Relaxed surfaces of TbAsS (Pnma)

Miller indices refer to the conventional cell with roughly a = 17.1 Å, b = 3.8 Å, c = 3.9 Å. A slab's termination, or an adsorbate's site, needn't be the most stable one. Unless it was free, the lattice is the bulk crystal's, which may come from another functional.

A (211) slab (16 As, 16 S and 16 Tb atoms), relaxed in r2SCAN:
48
Lattice="5.4338 0 0 -0.0565 17.8723 0 0 0 24.3099" pbc="T T F"
S 2.773 2.58 7.777
S 0.027 11.529 7.835
Tb 0.058 2.013 8.003
Tb 2.746 10.927 8.077
As 1.237 16.985 8.335
As 4.216 16.983 8.334
As 1.256 8.125 8.353
As 4.251 8.12 8.351
S 0.051 4.651 8.524
S 2.74 13.553 8.628
Tb 2.767 5.247 8.792
Tb 0.021 14.169 8.868
Tb 2.777 1.132 10.282
Tb 0.032 10.043 10.368
S 0.059 1.822 10.591
As 1.526 7.317 10.663
As 3.988 7.318 10.664
S 2.747 10.723 10.674
As 1.493 16.302 10.697
As 3.962 16.304 10.697
S 2.769 3.875 11.136
S 0.024 12.789 11.206
Tb 0.051 4.603 11.324
Tb 2.74 13.503 11.414
Tb 0.062 0.24 12.896
Tb 2.751 9.14 12.986
S 2.777 0.954 13.104
S 0.032 9.867 13.174
S 0.055 3.02 13.636
As 1.276 6.425 13.647
As 4.247 6.424 13.645
As 1.252 15.313 13.613
As 4.217 15.311 13.613
S 2.743 11.921 13.719
Tb 2.77 3.7 13.942
Tb 0.025 12.611 14.028
Tb 2.724 17.446 15.442
Tb 0.035 8.496 15.518
S 0.062 0.189 15.681
S 2.75 9.091 15.785
As 1.545 5.618 15.957
As 3.985 5.622 15.959
As 1.508 14.63 15.975
As 3.963 14.632 15.976
Tb 0.056 2.815 16.233
Tb 2.744 11.729 16.307
S 2.774 2.213 16.474
S 0.029 11.163 16.533

A (011) slab (16 As, 16 S and 16 Tb atoms), relaxed in r2SCAN:
48
Lattice="5.4338 0 0 0 17.0264 0 0 0 26.3358" pbc="T T F"
S 0.099 3.129 7.702
S 2.816 5.384 7.702
Tb 2.816 2.659 8.072
Tb 0.099 5.854 8.072
As 1.589 0.011 9.178
As 4.044 0.012 9.177
As 1.327 8.502 9.177
As 4.306 8.502 9.178
S 2.817 11.725 10.359
S 0.1 13.814 10.359
Tb 0.099 2.452 10.51
Tb 2.816 6.061 10.51
Tb 0.1 11.06 10.47
Tb 2.816 14.48 10.47
S 2.816 3.219 10.593
S 0.099 5.294 10.593
As 1.336 0.016 11.644
As 4.297 0.016 11.643
As 1.58 8.497 11.643
As 4.053 8.497 11.644
Tb 2.817 10.988 13.05
Tb 0.1 14.552 13.05
S 0.099 11.68 13.109
S 2.816 13.86 13.109
S 0.099 3.167 13.227
S 2.815 5.346 13.227
Tb 2.815 2.475 13.286
Tb 0.098 6.039 13.286
As 1.335 8.529 14.693
As 4.296 8.53 14.692
As 1.579 17.01 14.692
As 4.052 17.01 14.693
S 2.816 11.732 15.743
S 0.099 13.808 15.743
Tb 0.099 10.965 15.826
Tb 2.816 14.575 15.826
Tb 0.098 2.547 15.866
Tb 2.815 5.967 15.866
S 2.815 3.212 15.977
S 0.098 5.301 15.977
As 1.587 8.525 17.159
As 4.043 8.524 17.158
As 1.326 17.015 17.158
As 4.304 17.015 17.159
Tb 2.816 11.172 18.264
Tb 0.099 14.367 18.264
S 0.099 11.642 18.634
S 2.816 13.898 18.634

A (011) slab (24 As, 24 S and 24 Tb atoms), relaxed in r2SCAN:
72
Lattice="5.4338 0 0 0 17.0264 0 0 0 31.7693" pbc="T T F"
S 0.13 3.124 7.696
S 2.847 5.389 7.696
Tb 2.847 2.639 8.046
Tb 0.13 5.874 8.046
As 1.656 0.005 9.167
As 4.04 0.005 9.167
As 1.323 8.508 9.167
As 4.372 8.508 9.167
S 2.846 11.731 10.425
S 0.129 13.809 10.425
Tb 0.13 2.435 10.49
Tb 2.847 6.078 10.49
Tb 0.13 11.039 10.51
Tb 2.846 14.5 10.51
S 2.846 3.227 10.561
S 0.13 5.286 10.561
As 1.6 8.52 11.763
As 4.093 8.519 11.764
As 1.376 17.02 11.764
As 4.317 17.02 11.763
Tb 2.846 11.027 13.123
Tb 0.129 14.512 13.123
Tb 2.845 2.48 13.224
S 0.129 3.179 13.201
S 2.845 5.334 13.201
Tb 0.128 6.033 13.224
S 0.129 11.676 13.165
S 2.846 13.864 13.165
As 1.624 0.002 14.505
As 4.064 0.003 14.505
As 1.347 8.511 14.505
As 4.341 8.511 14.505
S 2.844 11.704 15.846
S 0.127 13.836 15.846
Tb 0.127 2.468 15.884
S 2.844 3.19 15.923
S 0.127 5.323 15.923
Tb 2.844 6.045 15.884
Tb 0.127 10.981 15.885
Tb 2.844 14.559 15.885
As 1.624 8.516 17.264
As 4.064 8.515 17.264
As 1.348 17.025 17.264
As 4.341 17.024 17.264
Tb 2.843 10.993 18.546
Tb 0.126 14.546 18.546
Tb 2.842 2.514 18.646
S 0.126 3.163 18.604
S 2.843 5.35 18.604
Tb 0.126 5.999 18.646
S 0.126 11.692 18.568
S 2.843 13.847 18.568
As 1.595 0.006 20.005
As 4.088 0.006 20.006
As 1.371 8.507 20.006
As 4.312 8.507 20.005
S 2.842 11.74 21.208
S 0.125 13.799 21.208
Tb 0.125 2.526 21.259
S 2.842 3.217 21.344
S 0.125 5.296 21.344
Tb 2.842 5.987 21.259
Tb 0.125 10.949 21.279
Tb 2.842 14.591 21.279
As 1.649 8.519 22.602
As 4.033 8.518 22.602
As 1.316 17.021 22.602
As 4.365 17.021 22.602
Tb 2.841 11.152 23.724
Tb 0.124 14.387 23.724
S 0.125 11.638 24.073
S 2.842 13.902 24.073
